Relaxed structures from a DFT study of an N dangling bond (backed by three Ga) near the interface of Si3N4 on the polar faces of GaN

They can include metastable forms and reference structures, such as a clean host or a free molecule. Learned potentials proposed many of the starting structures, and made any amorphous part.

A reaction's end (Ga75H22N146Si50, charge +1), relaxed in r2SCAN:
293
Lattice="11.4786 0 0 -0.4415 11.4701 0 -0.2932 -0.2245 23.9293" pbc="T T T"
H 7.237 10.289 0.001
N 10.159 1.233 0.428
N 0.039 6.629 0.542
N 9.18 4.401 0.69
N 6.985 1.961 0.799
N 3.833 2.704 0.846
N 0.755 3.567 0.838
N 6.121 4.967 0.78
N 2.167 8.856 0.832
N 10.538 9.633 0.771
N 4.302 11.084 0.782
N 1.682 0.435 0.89
N 3.048 5.769 0.911
N 8.312 7.332 0.947
N 5.241 8.075 0.925
N 7.415 10.392 0.991
Ga 8.73 2.5 1.251
Ga 10.084 7.832 1.308
Ga 9.227 10.961 1.303
Ga 6.538 0.259 1.445
Ga 0.378 1.689 1.365
Ga 5.691 3.163 1.428
Ga 10.94 4.881 1.424
Ga 4.766 6.259 1.429
Ga 1.765 7.04 1.383
Ga 0.826 10.16 1.383
Ga 3.39 0.895 1.471
Ga 2.571 4.06 1.478
Ga 7.849 5.587 1.451
Ga 7.03 8.574 1.512
Ga 3.913 9.338 1.511
N 0.352 1.739 3.336
N 8.794 2.499 3.266
N 10.965 4.83 3.341
N 10.113 7.849 3.305
N 9.217 10.937 3.285
N 6.531 0.193 3.397
N 3.47 0.943 3.412
N 5.648 3.251 3.379
N 2.566 3.999 3.413
N 7.867 5.532 3.391
N 4.805 6.307 3.392
N 1.694 7.086 3.356
N 6.996 8.612 3.446
N 3.902 9.365 3.424
N 0.813 10.123 3.353
Ga 1.676 0.447 3.993
Ga 10.084 1.23 3.989
Ga 7.012 1.989 3.963
Ga 3.898 2.729 4.038
Ga 0.795 3.508 4.003
Ga 9.206 4.262 3.982
Ga 6.101 5.022 4.025
Ga 3.02 5.803 3.997
Ga -0.06 6.604 4.014
Ga 8.35 7.333 3.987
Ga 5.233 8.083 4.05
Ga 2.119 8.863 4.027
Ga 10.523 9.643 3.967
Ga 7.453 10.418 3.994
Ga 4.347 11.154 4.062
N 7.006 1.984 5.932
N 9.215 4.271 5.934
N 8.342 7.342 5.943
N 10.528 9.648 5.93
N 1.685 0.455 5.961
N 10.092 1.222 5.952
N 3.898 2.74 5.984
N 0.808 3.507 5.956
N 6.112 5.03 5.966
N 3.018 5.802 5.955
N -0.067 6.581 5.962
N 5.225 8.092 5.987
N 2.126 8.874 5.972
N 7.453 10.412 5.95
N 4.342 11.159 6.003
Ga 6.561 0.204 6.597
Ga 3.443 0.962 6.625
Ga 0.376 1.728 6.625
Ga 8.762 2.49 6.586
Ga 5.673 3.24 6.594
Ga 2.574 4.021 6.605
Ga 10.977 4.788 6.59
Ga 7.885 5.555 6.556
Ga 4.783 6.299 6.601
Ga 1.708 7.084 6.597
Ga 10.098 7.877 6.592
Ga 7.006 8.62 6.567
Ga 3.894 9.367 6.609
Ga 0.804 10.149 6.622
Ga 9.214 10.908 6.604
N 8.76 2.496 8.539
N 5.666 3.235 8.547
N 10.992 4.79 8.544
N 7.88 5.565 8.498
N 4.788 6.288 8.549
N 1.717 7.087 8.539
N 10.109 7.904 8.546
N 6.997 8.625 8.515
N 6.548 0.193 8.56
N 3.445 0.966 8.58
N 0.389 1.727 8.599
N 2.576 4.018 8.564
N 3.892 9.355 8.55
N 0.817 10.149 8.594
N 9.215 10.909 8.567
Ga 9.204 4.3 9.125
Ga -0.056 6.601 9.136
Ga 8.335 7.354 9.116
Ga 5.237 8.083 9.136
Ga 10.086 1.226 9.194
Ga 6.995 1.976 9.186
Ga 3.897 2.749 9.215
Ga 0.831 3.513 9.241
Ga 6.131 5.018 9.153
Ga 3.013 5.8 9.198
Ga 2.134 8.859 9.22
Ga 7.445 10.394 9.181
Ga 4.319 11.14 9.171
Ga 1.706 0.443 9.285
Ga 10.544 9.678 9.277
N 8.347 7.377 11.035
N 10.066 1.244 11.137
N 9.199 4.34 11.052
N 6.144 4.986 11.109
N -0.058 6.635 11.059
N 5.249 8.047 11.076
N 4.279 11.093 11.111
N 6.996 1.959 11.157
N 3.898 2.757 11.177
N 0.829 3.529 11.243
N 3.008 5.801 11.151
N 2.147 8.832 11.181
N 7.434 10.392 11.152
N 1.721 0.43 11.275
N 10.556 9.742 11.316
Ga 6.481 0.151 11.706
Ga 8.776 2.565 11.697
Ga 10.96 4.869 11.651
Ga 7.875 5.624 11.712
Ga 4.802 6.253 11.699
Ga 10.093 7.898 11.729
Ga 7.002 8.588 11.7
Ga 3.934 9.282 11.744
Ga 5.674 3.218 11.766
Ga 1.675 7.051 11.812
Ga 3.496 0.961 11.86
Ga 0.351 1.713 11.856
Ga 2.605 4.05 11.911
Ga 9.13 10.999 11.86
Ga 0.927 10.103 12.002
H 3.803 1.127 13.448
H 0.205 1.537 13.397
N 6.109 -0.024 13.539
N 8.943 2.951 13.552
N 10.791 5.199 13.589
N 8.079 5.777 13.635
N 5.013 6.099 13.603
N 10 7.817 13.631
N 6.986 8.283 13.595
N 1.409 7.112 13.745
N 4.06 8.675 13.744
N 2.962 4.27 13.811
N 9.031 -0.011 13.931
N 5.583 3.131 13.869
H -0.02 4.532 14.002
N 1.562 9.8 13.961
H 6.559 3.372 14.084
Si 9.147 4.571 14.084
H 4.265 9.615 14.12
Si 8.403 7.42 14.152
Si 5.499 7.613 14.196
Si -0.219 6.832 14.268
Si 4.581 4.642 14.361
H 0.444 2.668 14.46
Si 2.389 8.33 14.48
H 9.33 10.961 14.477
Si 5.6 1.313 14.552
Si 6.966 11.162 14.611
Si 8.835 1.708 14.706
N 0.547 3.404 15.165
N 7.253 1.363 15.268
Si 2.162 3.92 15.283
Si 0.892 10.588 15.251
N 1.521 0.799 15.493
N 10.669 10.64 15.683
N 9.2 4.332 15.755
N 4.655 0.463 15.893
N 10.094 1.835 15.91
N 3.35 2.751 15.857
N 5.699 7.642 15.908
N 8.474 7.855 15.862
N 6.591 10.168 15.926
N -0.384 6.789 16.023
N 4.722 4.83 16.091
Si 10.604 3.459 16.186
N 2.81 8.037 16.173
Si -0.104 0.803 16.276
Si 3.02 1.17 16.263
H 9.03 5.121 16.364
N 1.958 5.263 16.406
Si 7.043 8.584 16.443
Si 9.808 7.587 16.907
Si 4.383 7.925 16.903
N 1.292 10.028 16.896
Si 5.277 10.869 16.911
Si 4.551 3.342 16.981
H 6.431 2.056 17.059
Si 3.457 5.395 17.206
Si 0.5 5.753 17.159
Si -0.36 10.199 17.304
N 4.249 9.58 17.521
N 11.072 4.212 17.626
Si 2.513 9.166 17.603
N 5.699 2.353 17.712
N 2.59 1.349 17.913
H 6.812 6.074 17.907
N -0.136 0.323 18.003
N 10.312 8.915 17.952
N 9.407 6.44 18.108
N 4.072 6.696 18.104
N 6.852 0.122 18.167
N 3.501 3.995 18.193
N 7.097 8.769 18.155
H 2.014 0.619 18.306
N 0.62 6.739 18.599
H 8.727 2.147 18.685
Si 7.945 6.014 18.846
Si 2.682 2.718 18.932
Si 7.38 10.367 18.871
N 9.644 2.212 19.119
Si 10.061 3.889 19.065
Si 5.908 1.275 19.154
N 2.115 8.845 19.335
Si 10.367 0.692 19.418
N 8.369 4.444 19.375
Si 10.583 6.517 19.385
N 8.986 10.68 19.494
Si 6.523 8.14 19.725
Si 10.116 9.304 19.656
Si 4.295 6.277 19.828
N 4.985 -0.076 19.949
Si 1.622 7.267 19.95
N 1.327 3.026 19.979
N 3.848 2.275 20.087
N 10.955 4.978 20.087
N 5.432 4.894 20.165
N 2.584 5.858 20.277
N 7.528 6.901 20.297
N 9.924 7.772 20.329
N 4.911 7.927 20.263
N 6.655 9.769 20.317
N 6.416 2.474 20.368
N 2.149 0.316 20.5
Si 7.117 4.043 20.457
Si 1.161 4.653 20.624
N -0.016 9.89 20.603
Si 1.729 10.06 20.584
Si 3.783 0.726 20.794
Si 4.901 3.354 20.754
Si 4.802 9.745 20.804
N 10.991 0.944 21.132
Si 1.133 1.588 21.056
H -0.379 10.692 21.134
Si 8.734 7.425 21.521
H 0.189 8.236 21.534
N 0.723 7.366 21.567
N 3.154 9.865 21.674
Si 7.301 10.184 21.894
N 8.347 0.376 22.102
N 7.344 4.326 22.192
N 0.801 4.826 22.33
N 8.388 8.924 22.262
H 7.538 0.928 22.407
N 4.507 3.578 22.411
N 9.57 6.038 22.365
H 6.067 7.423 22.438
N 5.557 10.18 22.394
N 4.063 0.916 22.473
Si 9.803 1.29 22.494
N 10.122 3.058 22.513
N 1.663 2.277 22.551
H 5.251 5.987 22.558
Si -0.139 6.237 22.664
H 6.623 7.722 22.826
Si 8.957 4.417 22.855
Si 0.377 3.351 23.047
Si 5.747 4.678 22.969
Si 4.064 10.817 22.964
Si 3.42 2.375 23.057
H 1.939 8.624 23.74
H 10.147 9.399 23.678
H 4.975 7.895 23.837
